Relaxed structures from a DFT study of interstitial N at the 30° Shockley partial in Si (Fd-3m)

They can include metastable forms and reference structures, such as a clean host or a free molecule. Learned potentials proposed many of the starting structures, and made any amorphous part.

The defect in the dipole's cell (NSi576, charge +3), relaxed in r2SCAN:
577
Lattice="20.5541 -18.8822 0.9265 19.5229 18.8822 -0.7957 0 0 15.3992" pbc="T T T"
Si 11.99 9.021 -0.324
Si 27.567 9.829 -0.252
Si 16.499 5.885 -0.153
Si 25.386 6.669 -0.16
Si 25.363 9.021 -0.177
Si 14.23 9.799 -0.21
Si 14.256 12.168 -0.198
Si 16.552 3.529 -0.083
Si 23.235 3.528 -0.057
Si 23.175 5.883 -0.117
Si 18.724 6.663 -0.122
Si 18.705 9.022 -0.143
Si 20.927 9.804 -0.136
Si 20.936 12.162 -0.111
Si 16.495 12.946 -0.128
Si 23.154 12.949 -0.135
Si 16.554 15.307 -0.056
Si 23.191 15.307 -0.068
Si 21.025 2.74 -0.039
Si 18.793 16.105 -0.029
Si 12.378 -0.408 0.144
Si 18.923 -0.397 0.086
Si 14.552 0.39 0.072
Si 21.131 0.385 0.071
Si 12.422 -2.774 0.27
Si 25.772 -2.75 0.257
Si 28.067 -6.692 0.396
Si 10.287 -6.028 0.443
Si 10.281 -3.72 0.439
Si 30.242 -3.526 0.408
Si 30.301 -5.899 0.487
Si 8.046 -6.721 0.56
Si 32.545 -2.945 0.664
Si 5.873 -2.768 0.668
Si 33.01 -0.708 0.768
Si 5.95 -0.388 0.845
Si 3.782 0.411 0.94
Si 39.524 -0.408 1.075
Si 37.325 0.407 1.112
Si 4.064 2.764 1.168
Si 6.331 3.529 1.243
Si 6.377 5.893 1.323
Si 33.114 3.604 1.485
Si 33.14 5.949 1.501
Si 8.626 6.642 1.52
Si 28.705 6.722 1.634
Si 28.689 9.061 1.645
Si 10.873 9.829 1.575
Si 9.184 -0.619 1.716
Si 10.95 2.695 1.681
Si 30.904 2.887 1.739
Si 13.135 5.877 1.678
Si 15.355 9.025 1.728
Si 13.174 3.515 1.763
Si 26.562 3.538 1.814
Si 19.844 5.88 1.811
Si 26.511 5.894 1.754
Si 15.366 6.663 1.756
Si 22.061 6.661 1.806
Si 22.037 9.017 1.787
Si 17.586 9.805 1.776
Si 24.253 9.799 1.754
Si 24.252 12.15 1.773
Si 17.603 12.167 1.8
Si 19.831 12.952 1.819
Si 17.682 2.743 1.864
Si 24.361 2.743 1.867
Si 19.901 3.523 1.873
Si 19.881 15.311 1.892
Si 22.106 16.107 1.875
Si 15.6 -0.398 2.044
Si 22.289 -0.401 1.984
Si 28.977 -0.393 1.987
Si 11.245 0.371 2.041
Si 17.808 0.39 2.007
Si 24.5 0.387 1.952
Si 17.958 -16.106 2.11
Si 20.187 -15.318 2.086
Si 20.184 -3.533 2.116
Si 15.728 -2.752 2.132
Si 22.405 -2.755 2.122
Si 20.241 -12.958 2.163
Si 15.826 -12.15 2.217
Si 22.472 -12.179 2.175
Si 15.824 -9.8 2.241
Si 22.49 -9.817 2.204
Si 18.042 -9.023 2.202
Si 24.723 -9.043 2.248
Si 18.019 -6.668 2.186
Si 24.714 -6.678 2.225
Si 13.572 -5.9 2.25
Si 20.239 -5.89 2.175
Si 13.527 -3.547 2.196
Si 26.915 -3.53 2.219
N 32.6 0.096 2.192
Si 26.948 -5.896 2.301
Si 9.168 -2.877 2.329
Si 29.153 -2.729 2.311
Si 29.197 -9.859 2.402
Si 11.389 -9.059 2.362
Si 11.375 -6.721 2.378
Si 31.436 -6.672 2.457
Si 6.94 -5.952 2.501
Si 6.959 -3.613 2.544
Si 33.677 -5.899 2.63
Si 30.969 0.694 2.58
Si 33.714 -3.516 2.701
Si 7.253 0.37 2.694
Si 35.974 -2.757 2.78
Si 2.707 -0.407 2.856
Si 0.513 0.402 2.907
Si 36.094 -0.383 2.96
Si 7.478 2.708 3.153
Si 33.938 0.544 3.295
Si 34.2 2.876 3.407
Si 32.032 6.725 3.449
Si 9.748 3.432 3.538
Si 9.753 5.822 3.478
Si 11.99 9.025 3.527
Si 29.788 3.746 3.617
Si 29.787 6.05 3.58
Si 11.988 6.644 3.576
Si 14.224 9.817 3.633
Si 27.582 9.816 3.595
Si 14.242 12.193 3.649
Si 14.319 2.736 3.728
Si 27.664 2.765 3.746
Si 16.495 5.881 3.696
Si 23.186 5.881 3.729
Si 18.721 6.661 3.726
Si 25.397 6.673 3.684
Si 18.705 9.021 3.703
Si 25.369 9.025 3.669
Si 20.928 9.805 3.711
Si 20.942 12.165 3.733
Si 16.483 12.964 3.716
Si 23.164 12.95 3.71
Si 21.033 2.741 3.806
Si 16.546 3.522 3.768
Si 23.243 3.525 3.787
Si 16.525 15.328 3.789
Si 23.213 15.31 3.774
Si 18.766 16.112 3.817
Si 18.964 -0.395 3.922
Si 25.563 -0.398 3.914
Si 21.172 0.386 3.904
Si 27.751 0.393 3.855
Si 21.274 -16.114 4.004
Si 23.515 -15.322 4.023
Si 19.063 -2.75 4.031
Si 12.228 -0.426 4.049
Si 14.442 0.386 3.951
Si 16.897 -15.279 4.067
Si 23.577 -12.961 4.103
Si 16.926 -12.928 4.129
Si 19.145 -12.158 4.097
Si 19.153 -9.802 4.125
Si 21.377 -9.029 4.126
Si 21.358 -6.67 4.109
Si 16.907 -5.889 4.112
Si 23.584 -5.897 4.135
Si 16.852 -3.535 4.056
Si 23.535 -3.539 4.068
Si 12.415 -2.77 4.126
Si 25.758 -2.748 4.108
Si 25.819 -12.189 4.164
Si 25.845 -9.821 4.186
Si 14.717 -9.022 4.177
Si 14.694 -6.672 4.164
Si 12.511 -9.825 4.259
Si 28.085 -9.045 4.301
Si 28.092 -6.665 4.253
Si 10.245 -5.909 4.298
Si 10.223 -3.549 4.301
Si 30.346 -3.462 4.299
Si 8.044 -6.72 4.41
Si 30.331 -5.851 4.352
Si 5.915 -2.789 4.508
Si 32.615 -2.706 4.645
Si 6.129 -0.427 4.629
Si 3.918 0.393 4.737
Si 39.423 -0.397 4.918
Si 37.204 0.413 4.96
Si 30.897 0.673 4.975
Si 4.084 2.756 5.005
Si 6.346 3.52 5.076
Si 32.939 -0.39 5.184
Si 6.386 5.888 5.163
Si 33.121 3.684 5.34
Si 33.135 6.006 5.375
Si 8.632 6.643 5.364
Si 10.875 9.834 5.426
Si 10.923 2.681 5.545
Si 30.921 2.942 5.482
Si 13.127 5.866 5.53
Si 28.694 6.741 5.539
Si 28.685 9.075 5.522
Si 13.16 3.499 5.616
Si 26.503 5.901 5.611
Si 15.36 6.659 5.601
Si 15.353 9.024 5.568
Si 22.038 9.015 5.633
Si 17.585 9.805 5.62
Si 24.253 9.796 5.602
Si 24.249 12.147 5.625
Si 17.604 12.168 5.636
Si 17.688 2.743 5.709
Si 24.35 2.745 5.725
Si 19.905 3.523 5.719
Si 26.547 3.545 5.665
Si 19.847 5.88 5.656
Si 22.064 6.66 5.65
Si 19.834 12.952 5.659
Si 19.885 15.313 5.723
Si 22.113 16.108 5.708
Si 15.635 -0.398 5.849
Si 28.942 -0.361 5.772
Si 17.835 0.39 5.827
Si 24.468 0.389 5.838
Si 20.177 -15.32 5.941
Si 22.265 -0.4 5.858
Si 17.946 -16.109 5.97
Si 20.236 -12.958 6.015
Si 22.466 -12.175 6.027
Si 18.019 -6.663 6.042
Si 20.238 -5.888 6.028
Si 13.533 -3.551 6.045
Si 20.182 -3.532 5.969
Si 15.733 -2.752 5.973
Si 22.401 -2.754 5.974
Si 11.093 0.351 5.989
Si 15.832 -12.134 6.072
Si 15.828 -9.787 6.096
Si 22.49 -9.813 6.055
Si 18.046 -9.016 6.055
Si 24.723 -9.037 6.1
Si 24.717 -6.672 6.075
Si 13.577 -5.903 6.093
Si 26.95 -5.885 6.149
Si 26.918 -3.517 6.069
Si 29.152 -2.697 6.146
Si 29.202 -9.857 6.25
Si 11.389 -9.059 6.189
Si 11.378 -6.723 6.18
Si 31.446 -6.667 6.313
Si 9.144 -2.869 6.305
Si 6.935 -5.955 6.354
Si 6.942 -3.618 6.422
Si 33.688 -5.9 6.5
Si 33.73 -3.53 6.575
Si 2.753 -0.402 6.635
Si 7.093 0.398 6.64
Si 35.988 -2.761 6.659
Si 0.548 0.401 6.69
Si 36.152 -0.397 6.921
Si 9.144 -0.617 6.956
Si 7.45 2.725 7.02
Si 33.963 0.441 7.124
Si 34.163 2.805 7.217
Si 9.746 5.827 7.33
Si 32.022 6.752 7.317
Si 9.733 3.441 7.393
Si 29.82 5.948 7.434
Si 11.985 6.642 7.426
Si 11.993 9.02 7.374
Si 29.834 3.598 7.462
Si 16.502 5.883 7.539
Si 25.385 6.671 7.538
Si 18.707 9.021 7.548
Si 25.362 9.023 7.522
Si 14.232 9.8 7.482
Si 27.565 9.834 7.451
Si 14.261 12.167 7.493
Si 14.332 2.735 7.574
Si 27.657 2.774 7.593
Si 16.554 3.526 7.613
Si 23.232 3.528 7.641
Si 23.174 5.883 7.582
Si 18.727 6.663 7.573
Si 20.93 9.803 7.559
Si 20.938 12.162 7.58
Si 16.5 12.946 7.565
Si 23.156 12.948 7.559
Si 16.563 15.306 7.634
Si 23.191 15.307 7.622
Si 27.823 0.425 7.692
Si 21.023 2.741 7.66
Si 18.802 16.104 7.666
Si 21.287 -16.116 7.843
Si 12.38 -0.408 7.844
Si 18.924 -0.395 7.784
Si 25.623 -0.396 7.758
Si 14.555 0.389 7.771
Si 21.134 0.385 7.765
Si 16.864 -15.305 7.918
Si 23.526 -15.326 7.861
Si 23.583 -12.965 7.946
Si 19.136 -12.169 7.948
Si 16.843 -3.531 7.909
Si 23.535 -3.536 7.918
Si 19.054 -2.749 7.882
Si 16.913 -12.947 7.982
Si 25.825 -12.196 8.008
Si 19.15 -9.81 7.976
Si 25.847 -9.826 8.033
Si 14.71 -9.02 8.031
Si 21.374 -9.032 7.977
Si 14.684 -6.671 8.019
Si 21.359 -6.672 7.959
Si 16.897 -5.885 7.965
Si 23.585 -5.896 7.984
Si 12.422 -2.774 7.969
Si 25.76 -2.748 7.958
Si 12.491 -9.791 8.121
Si 28.085 -9.047 8.148
Si 28.089 -6.666 8.101
Si 10.287 -6.029 8.143
Si 10.281 -3.721 8.139
Si 30.329 -3.453 8.143
Si 30.323 -5.845 8.198
Si 8.045 -6.717 8.261
Si 5.874 -2.77 8.362
Si 32.598 -2.719 8.503
Si 5.95 -0.389 8.53
Si 3.783 0.412 8.617
Si 39.561 -0.411 8.753
Si 37.376 0.401 8.793
Si 4.065 2.764 8.863
Si 6.332 3.528 8.94
Si 32.812 -0.383 9.009
Si 6.378 5.893 9.02
Si 33.116 3.624 9.177
Si 33.135 5.963 9.211
Si 8.627 6.642 9.217
Si 10.876 9.828 9.271
Si 9.181 -0.619 9.413
Si 10.949 2.693 9.379
Si 30.91 2.887 9.405
Si 13.137 5.872 9.375
Si 15.37 6.653 9.448
Si 28.693 6.74 9.351
Si 15.363 9.011 9.414
Si 28.683 9.075 9.356
Si 13.174 3.511 9.461
Si 26.548 3.549 9.519
Si 19.843 5.881 9.51
Si 26.502 5.903 9.459
Si 22.061 6.662 9.506
Si 22.036 9.018 9.486
Si 17.591 9.798 9.47
Si 24.252 9.8 9.454
Si 17.612 12.157 9.489
Si 24.25 12.151 9.472
Si 19.839 12.945 9.513
Si 17.683 2.745 9.564
Si 24.35 2.747 9.571
Si 19.902 3.524 9.574
Si 19.894 15.304 9.583
Si 22.116 16.105 9.57
Si 15.603 -0.396 9.745
Si 22.273 -0.4 9.691
Si 28.835 -0.38 9.678
Si 11.243 0.369 9.74
Si 17.813 0.391 9.708
Si 24.476 0.391 9.664
Si 17.972 -16.113 9.806
Si 20.194 -15.318 9.782
Si 20.18 -3.534 9.816
Si 15.729 -2.75 9.833
Si 22.398 -2.755 9.821
Si 20.245 -12.959 9.862
Si 22.473 -12.179 9.873
Si 15.825 -12.148 9.922
Si 15.824 -9.799 9.944
Si 22.49 -9.818 9.903
Si 18.042 -9.022 9.903
Si 24.722 -9.043 9.947
Si 18.018 -6.668 9.887
Si 24.71 -6.68 9.924
Si 20.236 -5.89 9.875
Si 13.527 -3.545 9.897
Si 26.902 -3.532 9.92
Si 13.572 -5.897 9.952
Si 26.941 -5.896 9.999
Si 9.165 -2.877 10.028
Si 29.126 -2.711 9.998
Si 30.893 0.62 9.99
Si 29.201 -9.859 10.099
Si 11.385 -9.049 10.073
Si 11.373 -6.713 10.084
Si 31.451 -6.673 10.15
Si 6.938 -5.951 10.203
Si 6.956 -3.612 10.244
Si 33.701 -5.925 10.333
Si 33.756 -3.56 10.391
Si 7.245 0.368 10.389
Si 36.019 -2.784 10.49
Si 2.738 -0.409 10.542
Si 0.556 0.4 10.585
Si 36.307 -0.43 10.7
Si 34.148 0.383 10.812
Si 7.475 2.705 10.851
Si 34.208 2.762 11.039
Si 9.746 3.428 11.236
Si 9.751 5.817 11.175
Si 32.03 6.722 11.156
Si 11.993 9.013 11.221
Si 29.799 3.718 11.297
Si 29.79 6.029 11.277
Si 11.987 6.636 11.273
Si 14.236 9.778 11.326
Si 27.578 9.821 11.305
Si 14.268 12.137 11.326
Si 14.318 2.736 11.428
Si 27.659 2.769 11.442
Si 16.495 5.881 11.396
Si 23.183 5.883 11.433
Si 18.721 6.661 11.427
Si 25.393 6.676 11.391
Si 18.705 9.02 11.404
Si 25.366 9.028 11.374
Si 20.928 9.804 11.412
Si 20.943 12.164 11.435
Si 16.501 12.931 11.415
Si 23.164 12.95 11.412
Si 21.031 2.742 11.511
Si 16.546 3.523 11.469
Si 23.24 3.527 11.494
Si 16.564 15.29 11.481
Si 23.214 15.31 11.476
Si 18.798 16.096 11.518
Si 18.963 -0.394 11.629
Si 25.535 -0.401 11.632
Si 21.172 0.388 11.616
Si 27.708 0.401 11.573
Si 21.284 -16.115 11.7
Si 23.521 -15.322 11.721
Si 19.062 -2.749 11.733
Si 12.226 -0.424 11.749
Si 14.442 0.387 11.651
Si 16.888 -15.312 11.754
Si 16.922 -12.954 11.826
Si 23.58 -12.962 11.801
Si 19.141 -12.171 11.794
Si 19.148 -9.812 11.824
Si 21.372 -9.035 11.825
Si 21.352 -6.676 11.808
Si 16.906 -5.889 11.813
Si 23.578 -5.902 11.833
Si 16.851 -3.535 11.758
Si 23.523 -3.544 11.767
Si 12.414 -2.769 11.827
Si 25.742 -2.752 11.804
Si 25.821 -12.191 11.863
Si 25.844 -9.824 11.884
Si 14.715 -9.023 11.878
Si 14.694 -6.673 11.865
Si 28.09 -6.672 11.946
Si 12.51 -9.827 11.966
Si 28.084 -9.05 11.997
Si 10.241 -5.904 12.002
Si 30.329 -5.861 12.037
Si 10.22 -3.545 12.003
Si 30.341 -3.474 11.972
Si 8.041 -6.715 12.115
Si 5.915 -2.788 12.209
Si 32.632 -2.773 12.305
Si 6.129 -0.427 12.333
Si 3.918 0.392 12.444
Si 30.954 0.604 12.449
Si 39.543 -0.419 12.623
Si 37.372 0.4 12.647
Si 33.003 -0.445 12.669
Si 4.083 2.755 12.707
Si 6.345 3.517 12.776
Si 6.384 5.884 12.862
Si 33.141 3.605 12.987
Si 30.943 2.854 13.126
Si 33.147 5.948 13.053
Si 8.63 6.636 13.063
Si 10.873 9.818 13.119
Si 10.921 2.681 13.245
Si 13.126 5.865 13.231
Si 28.702 6.721 13.239
Si 28.689 9.061 13.223
Si 13.158 3.499 13.316
Si 26.505 5.898 13.314
Si 15.36 6.654 13.306
Si 15.355 9.017 13.275
Si 22.035 9.017 13.336
Si 17.587 9.798 13.325
Si 24.25 9.798 13.306
Si 24.247 12.148 13.329
Si 17.609 12.159 13.346
Si 29.005 -0.366 13.422
Si 17.686 2.745 13.412
Si 24.355 2.743 13.428
Si 19.904 3.525 13.422
Si 26.554 3.542 13.368
Si 19.845 5.881 13.359
Si 22.062 6.662 13.354
Si 19.837 12.947 13.366
Si 19.893 15.307 13.435
Si 22.118 16.107 13.416
Si 17.832 0.392 13.531
Si 20.189 -15.317 13.638
Si 15.633 -0.398 13.551
Si 22.27 -0.401 13.572
Si 24.476 0.388 13.562
Si 17.966 -16.115 13.66
Si 20.241 -12.958 13.713
Si 22.47 -12.176 13.726
Si 18.017 -6.669 13.741
Si 20.236 -5.891 13.728
Si 13.532 -3.551 13.745
Si 20.181 -3.534 13.67
Si 15.732 -2.752 13.674
Si 22.4 -2.756 13.678
Si 11.09 0.352 13.689
Si 15.83 -12.15 13.763
Si 15.825 -9.8 13.793
Si 22.489 -9.815 13.753
Si 18.042 -9.023 13.754
Si 24.722 -9.041 13.797
Si 24.712 -6.677 13.771
Si 13.576 -5.903 13.793
Si 26.946 -5.894 13.841
Si 26.904 -3.526 13.756
Si 29.135 -2.71 13.808
Si 29.199 -9.866 13.946
Si 11.388 -9.061 13.891
Si 11.377 -6.723 13.881
Si 31.443 -6.687 13.996
Si 9.142 -2.866 14.007
Si 6.932 -5.952 14.058
Si 6.94 -3.615 14.126
Si 33.707 -5.979 14.166
Si 33.768 -3.634 14.19
Si 36.013 -2.804 14.336
Si 7.089 0.398 14.347
Si 2.769 -0.405 14.358
Si 0.569 0.397 14.425
Si 36.3 -0.448 14.543
Si 34.146 0.433 14.557
Si 9.141 -0.615 14.66
Si 7.448 2.725 14.722
Si 34.173 2.786 14.908
Si 9.745 5.827 15.031
Si 32.035 6.72 14.996
Si 9.732 3.441 15.094
Si 29.866 3.534 15.139
Si 29.84 5.9 15.119
Si 11.983 6.643 15.127
Si 14.331 2.736 15.275
Si 27.677 2.756 15.287
Si 27.922 0.413 15.39
Si 21.287 -16.117 15.547
Si 25.688 -0.396 15.462
Si 16.872 -15.312 15.607
Si 23.526 -15.328 15.564
Si 23.58 -12.968 15.647
Si 19.138 -12.172 15.646
Si 16.843 -3.534 15.608
Si 23.542 -3.535 15.617
Si 19.054 -2.751 15.583
Si 16.914 -12.952 15.675
Si 25.822 -12.203 15.708
Si 19.15 -9.812 15.674
Si 25.839 -9.836 15.732
Si 14.71 -9.027 15.726
Si 21.375 -9.032 15.676
Si 14.683 -6.677 15.716
Si 21.361 -6.672 15.658
Si 16.896 -5.889 15.663
Si 23.589 -5.895 15.684
Si 12.496 -9.814 15.811
Si 28.076 -9.066 15.846
